Relaxed point defects in Mg2GeO4 (Fd-3m)

Each is one defect in a periodic cell, named by the atoms that it adds and removes. Nearby atoms may have rearranged, and its site needn't be the most stable one. Unless it was free, the lattice is the bulk crystal's, which may come from another functional.

One interstitial Na atom (Ge12Mg24NaO48, charge +1), loosely relaxed in r2SCAN:
85
Lattice="8.248 -4.124 4.124 8.248 4.124 -4.124 4.124 8.248 4.124" pbc="T T T"
O 8.283 4.137 -2.08
O 10.325 6.187 -2.084
Mg 12.394 2.064 -2.038
Mg 10.312 4.149 -2.036
Ge 7.24 3.103 -1.032
Ge 11.363 7.213 -1.046
Mg 16.482 0.022 0.001
O 8.238 2.034 0.009
Mg 10.296 2.045 0.023
O 4.137 2.069 -0.028
O 12.354 2.061 -0.01
O 6.2 4.142 -0.006
O 10.299 4.101 0.002
Mg 12.36 4.112 0.007
O 14.414 4.112 0.009
O 8.261 6.209 -0.012
O 12.362 6.172 0.023
Mg 14.419 6.157 0.012
O 10.349 8.259 -0.01
Mg 8.209 -0.049 0.094
O 12.344 10.228 0.078
Ge 5.137 1.029 1.041
Ge 13.413 1.046 1.021
Ge 9.261 5.14 1.028
Ge 13.211 9.077 1.229
O 8.376 8.417 1.888
Mg 12.415 -1.968 2.013
Mg 16.511 2.068 2.05
O 4.159 4.137 2.044
Mg 6.188 4.091 2.03
O 16.496 4.118 2.033
O 6.274 6.267 2.015
O 16.491 8.277 2.028
O 10.349 10.315 2.046
O 4.092 -0.019 2.075
O 8.253 0.001 2.088
Mg 10.312 0 2.062
O 12.372 0.025 2.063
Mg 8.236 2.05 2.069
O 10.289 2.049 2.069
O 6.175 2.055 2.081
O 14.459 2.07 2.05
O 8.216 4.107 2.076
O 12.377 4.094 2.056
Mg 14.436 4.119 2.057
Mg 12.333 6.087 2.106
O 10.276 6.176 2.073
O 14.407 6.18 2.065
Mg 10.311 8.245 2.06
O 14.347 10.227 2.101
O 12.247 8.075 2.231
Ge 7.409 7.417 2.89
Ge 7.212 -1.041 3.108
Ge 11.336 3.073 3.097
Ge 15.456 7.232 3.074
Mg 16.539 4.169 4.025
O 8.281 6.268 4.038
O 6.273 8.288 4.041
O 8.271 -2.072 4.124
Mg 10.328 -2.038 4.108
O 10.335 0.007 4.111
Mg 12.387 0.008 4.113
O 8.23 2.066 4.12
O 12.394 2.058 4.128
Mg 14.452 2.074 4.095
Mg 8.27 4.093 4.118
O 10.303 4.119 4.13
O 14.465 4.127 4.118
Na 6.191 6.179 4.119
Mg 10.314 6.175 4.13
O 16.52 6.219 4.087
Mg 18.559 6.193 4.112
O 10.277 8.233 4.129
O 14.407 8.241 4.125
O 18.569 8.249 4.113
O 6.098 4.078 4.204
O 12.352 6.149 4.155
Ge 9.289 1.036 5.136
Ge 13.416 5.137 5.169
O 10.321 2.069 6.18
Mg 12.358 2.056 6.157
Mg 10.313 4.122 6.184
O 12.38 4.091 6.214
O 10.304 6.176 6.186
O 14.466 6.186 6.179

One interstitial Na atom (Ge12Mg24NaO48, charge -1, atomic moments summing to 1.7 μB), loosely relaxed in r2SCAN:
85
Lattice="8.248 -4.124 4.124 8.248 4.124 -4.124 4.124 8.248 4.124" pbc="T T T"
Mg 12.375 2.067 -2.053
O 8.268 4.156 -2.055
Mg 8.269 6.186 -2.067
O 10.322 6.196 -2.065
O 10.326 2.08 -1.976
Mg 10.312 4.136 -2.049
Ge 7.251 3.092 -1.034
Ge 11.375 7.215 -1.034
O 10.282 -0.005 0.013
O 14.439 0.019 -0.008
Mg 16.496 0.01 0.004
O 2.051 0.086 0.019
O 8.246 2.024 0.015
Mg 2.076 2.066 -0.003
O 4.131 2.078 -0.038
Mg 10.301 2.059 0.005
O 12.368 2.074 0.007
Mg 4.145 4.124 -0.005
O 6.197 4.123 -0.015
O 10.303 4.121 0.011
Mg 12.356 4.119 0
O 14.413 4.125 0.016
Mg 6.2 6.184 -0.009
O 8.255 6.219 -0.02
O 12.37 6.166 0.034
Mg 14.425 6.176 -0.001
O 10.355 8.264 -0.022
O 12.3 10.344 -0.039
Mg 8.201 -0.061 0.105
Ge 5.125 1.028 1.03
Ge 13.418 1.053 1.028
Ge 9.249 5.151 1.029
Ge 13.184 9.052 1.254
O 8.437 8.495 1.81
Mg 12.424 -1.959 2.002
O 4.144 4.112 2.025
Mg 6.188 4.106 2.045
O 16.495 4.116 2.026
O 6.175 6.163 1.971
O 16.505 8.26 2.045
O 10.355 10.327 2.041
O 6.183 -2.07 2.079
O 10.343 -2.049 2.058
O 4.108 0.007 2.095
O 8.254 0.003 2.094
Mg 10.312 -0.001 2.062
O 12.371 0.031 2.065
O 6.179 2.046 2.061
O 10.289 2.041 2.056
Mg 8.231 2.057 2.062
O 14.459 2.078 2.064
O 8.232 4.086 2.05
O 12.378 4.087 2.054
Mg 14.437 4.12 2.058
Mg 12.325 6.076 2.118
O 10.271 6.163 2.078
O 14.406 6.169 2.062
Mg 10.313 8.245 2.06
O 12.19 7.993 2.312
Ge 7.434 7.441 2.865
Ge 7.206 -1.035 3.114
Ge 11.33 3.067 3.091
Ge 15.442 7.242 3.063
Mg 16.548 4.179 4.016
O 8.256 -2.055 4.135
O 10.335 -0.007 4.103
O 8.244 2.05 4.107
O 12.38 2.046 4.112
O 6.202 4.033 4.101
Mg 8.251 4.11 4.115
O 10.307 4.101 4.127
O 14.467 4.124 4.106
Na 6.186 6.183 4.122
O 8.321 6.155 4.15
Mg 10.297 6.168 4.137
O 16.519 6.24 4.066
Mg 18.574 6.2 4.105
O 10.271 8.227 4.142
O 12.354 6.127 4.178
Ge 9.294 1.029 5.128
Ge 13.431 5.124 5.181
O 10.315 2.065 6.162
Mg 12.372 2.053 6.171
Mg 10.312 4.122 6.183
O 12.366 4.108 6.197

One interstitial Na atom (Ge12Mg24NaO48, charge -3), loosely relaxed in r2SCAN:
85
Lattice="8.248 -4.124 4.124 8.248 4.124 -4.124 4.124 8.248 4.124" pbc="T T T"
Mg 8.239 4.129 -4.097
Mg 8.27 6.179 -2.053
O 8.24 4.174 -2.006
Mg 10.307 4.154 -2.013
O 10.302 6.219 -2.017
O 10.449 2.213 -1.895
Ge 7.263 3.068 -1.029
Ge 11.387 7.21 -1.01
O 4.119 2.07 -0.051
O 12.238 10.437 -0.132
O 6.152 -0.019 0.032
O 10.291 -0.002 0.016
O 14.422 0.038 -0.004
O 8.264 2.003 0.016
Mg 2.06 2.066 0.033
Mg 10.321 2.078 -0.003
O 12.394 2.093 0.032
Mg 4.146 4.11 0.003
O 6.178 4.074 -0.038
Mg 12.358 4.129 -0.003
O 14.416 4.143 0.027
O 10.321 4.152 0.038
Mg 6.184 6.148 -0.009
O 8.243 6.233 -0.013
O 10.371 8.268 -0.018
Mg 8.202 -0.08 0.123
O 12.388 6.165 0.055
O 1.918 0.179 0.194
Ge 5.118 1.025 1.016
Ge 13.422 1.062 1.041
Ge 9.242 5.166 1.031
Ge 13.19 8.983 1.323
O 8.521 8.536 1.771
O 6.041 5.987 1.877
Mg 4.125 -2.023 2.035
Mg 12.446 -1.959 1.998
O 6.197 2.019 2.028
O 10.292 2.031 2.038
O 4.116 4.063 2.008
Mg 6.183 4.069 2.026
O 8.256 4.064 2.006
O 16.496 4.113 2.029
O 16.517 8.263 2.043
O 10.371 10.323 2.037
O 6.187 -2.059 2.083
O 10.356 -2.038 2.069
O 4.131 0.05 2.117
O 8.263 0.003 2.1
Mg 10.32 -0.006 2.059
O 12.372 0.029 2.069
Mg 8.233 2.06 2.052
O 14.461 2.086 2.082
O 12.387 4.082 2.055
Mg 14.444 4.123 2.064
O 10.276 6.15 2.076
Mg 12.326 6.06 2.138
Mg 4.114 6.154 2.052
O 14.415 6.165 2.059
Mg 10.325 8.234 2.072
O 12.136 7.919 2.388
Ge 7.272 7.584 2.722
Ge 15.447 7.259 3.046
Ge 7.195 -1.022 3.116
Ge 11.32 3.066 3.079
O 6.328 3.949 3.965
Mg 16.57 4.184 4.017
O 10.337 -0.025 4.095
O 8.271 2.024 4.088
O 12.35 2.03 4.081
Mg 6.198 2.06 4.102
Mg 8.251 4.145 4.079
O 10.311 4.098 4.116
O 14.481 4.113 4.095
Na 6.185 6.179 4.117
Mg 10.278 6.18 4.125
Mg 18.588 6.202 4.103
O 16.518 6.253 4.053
O 8.226 -2.024 4.152
O 8.351 6.138 4.167
O 12.373 6.101 4.205
Ge 9.299 1.016 5.12
Ge 13.455 5.1 5.205
O 10.298 2.062 6.144
Mg 10.313 4.124 6.181
O 12.351 4.118 6.188

One interstitial Na atom (Ge12Mg24NaO48, charge -2, atomic moments summing to 0.8 μB), loosely relaxed in r2SCAN:
85
Lattice="8.248 -4.124 4.124 8.248 4.124 -4.124 4.124 8.248 4.124" pbc="T T T"
O 6.255 2.092 -2.09
Mg 8.267 6.181 -2.054
O 10.319 2.074 -1.982
Mg 10.293 4.144 -2.045
O 8.246 4.168 -2.017
O 10.303 6.207 -2.03
Ge 7.256 3.084 -1.021
Ge 11.379 7.202 -1.027
O 10.276 -0.008 0.023
O 14.441 0.018 -0.003
Mg 16.495 0.023 0.023
O 8.249 2.015 0.027
Mg 2.058 2.06 0.022
O 4.125 2.063 -0.046
Mg 10.293 2.054 -0.006
O 12.364 2.074 0.01
Mg 4.143 4.111 0.001
O 6.179 4.087 -0.026
O 10.299 4.119 0.019
Mg 12.35 4.122 -0.002
O 14.404 4.144 0.027
Mg 6.182 6.159 -0.003
O 8.249 6.227 -0.006
O 12.373 6.154 0.042
Mg 14.417 6.186 0.002
O 10.379 8.271 -0.035
Mg 10.334 10.32 -0.015
O 12.31 10.349 -0.044
Mg 8.204 -0.06 0.095
O 1.923 0.167 0.149
Ge 5.117 1.017 1.028
Ge 13.419 1.053 1.027
Ge 9.241 5.153 1.04
Ge 13.211 9.095 1.209
O 8.546 8.588 1.717
O 6.047 6.032 1.89
Mg 12.442 -1.934 1.991
O 10.28 2.03 2.037
O 4.122 4.075 2.014
Mg 6.169 4.102 2.037
O 12.375 4.088 2.048
O 16.488 4.119 2.021
Mg 4.123 6.159 2.034
Mg 10.362 8.26 2.045
O 6.204 -2.068 2.11
O 10.343 -2.055 2.06
O 4.108 0.006 2.103
O 8.251 0.01 2.093
Mg 10.305 -0.008 2.062
O 12.364 0.037 2.062
O 6.174 2.038 2.062
Mg 8.226 2.059 2.059
O 14.451 2.082 2.07
O 8.232 4.078 2.051
Mg 14.428 4.119 2.065
Mg 12.327 6.086 2.118
O 10.278 6.169 2.077
O 14.4 6.158 2.065
O 16.506 8.232 2.072
Mg 16.505 10.296 2.071
O 12.234 8.011 2.295
Ge 7.508 7.551 2.754
Ge 7.202 -1.016 3.128
Ge 11.326 3.053 3.073
Ge 15.429 7.237 3.067
Mg 16.566 4.19 3.991
Na 6.272 6.26 4.045
O 10.327 -0.012 4.099
O 8.24 2.046 4.107
O 12.358 2.022 4.077
O 6.196 4.039 4.107
Mg 8.258 4.11 4.132
O 10.328 4.071 4.126
O 14.467 4.121 4.112
O 16.519 6.251 4.053
O 10.278 8.228 4.135
O 8.234 -2.02 4.159
O 12.357 6.128 4.177
Mg 10.294 6.152 4.153
O 8.405 6.028 4.277
Ge 9.295 1.029 5.127
Ge 13.425 5.115 5.189
O 10.317 2.06 6.163
Mg 10.309 4.123 6.182
O 12.355 4.109 6.197

One interstitial Na atom (Ge12Mg24NaO48, atomic moments summing to 0.7 μB), loosely relaxed in r2SCAN:
85
Lattice="8.248 -4.124 4.124 8.248 4.124 -4.124 4.124 8.248 4.124" pbc="T T T"
O 8.283 4.142 -2.079
Mg 8.266 6.19 -2.074
O 10.323 6.185 -2.085
Mg 12.385 2.063 -2.044
Mg 10.312 4.145 -2.041
Ge 7.243 3.1 -1.033
Ge 11.366 7.214 -1.043
O 10.28 -0.005 0.007
Mg 16.487 0.018 0.001
O 8.242 2.028 0.013
Mg 10.296 2.048 0.018
O 4.134 2.075 -0.034
O 12.355 2.063 -0.009
Mg 4.142 4.131 -0.009
O 6.199 4.142 -0.004
O 10.302 4.102 -0.001
Mg 12.358 4.112 0.004
O 14.411 4.117 0.012
O 8.258 6.216 -0.018
O 12.366 6.168 0.03
Mg 14.419 6.163 0.009
O 10.347 8.263 -0.009
Mg 8.207 -0.052 0.097
O 12.339 10.248 0.057
Ge 5.134 1.029 1.038
Ge 13.416 1.047 1.021
Ge 9.258 5.143 1.028
Ge 13.206 9.071 1.234
O 8.389 8.435 1.87
Mg 12.417 -1.965 2.01
O 4.159 4.136 2.039
Mg 6.188 4.098 2.036
O 16.495 4.117 2.03
O 6.256 6.246 2.01
O 16.495 8.274 2.031
O 10.347 10.315 2.042
O 10.344 -2.055 2.057
O 4.094 -0.017 2.08
O 8.253 0.002 2.09
Mg 10.312 0.001 2.063
O 12.371 0.027 2.064
O 10.287 2.045 2.064
O 6.178 2.058 2.08
Mg 8.234 2.053 2.069
O 14.461 2.074 2.055
O 8.218 4.101 2.074
O 12.377 4.092 2.055
Mg 14.436 4.118 2.056
Mg 12.331 6.084 2.109
O 10.277 6.177 2.077
O 14.404 6.174 2.062
Mg 10.312 8.246 2.06
O 14.368 10.245 2.108
O 12.235 8.056 2.249
Ge 7.418 7.42 2.885
Ge 7.208 -1.041 3.109
Ge 11.332 3.072 3.098
Ge 15.449 7.235 3.071
Mg 16.541 4.171 4.022
O 8.269 -2.071 4.125
Mg 10.329 -2.044 4.11
O 10.337 0.002 4.107
O 8.231 2.066 4.118
O 12.393 2.056 4.128
Mg 14.453 2.071 4.101
Mg 8.261 4.101 4.118
O 10.3 4.118 4.132
O 14.468 4.124 4.112
Na 6.188 6.182 4.12
O 8.285 6.243 4.062
Mg 10.309 6.173 4.132
O 16.52 6.224 4.082
Mg 18.563 6.194 4.111
O 10.278 8.228 4.129
O 18.572 8.249 4.111
O 6.256 8.294 4.06
O 6.12 4.072 4.183
O 12.352 6.144 4.161
Ge 9.292 1.036 5.134
Ge 13.422 5.133 5.173
O 10.324 2.07 6.181
Mg 12.363 2.056 6.163
Mg 10.312 4.122 6.184
O 12.377 4.093 6.212
O 10.3 6.173 6.187
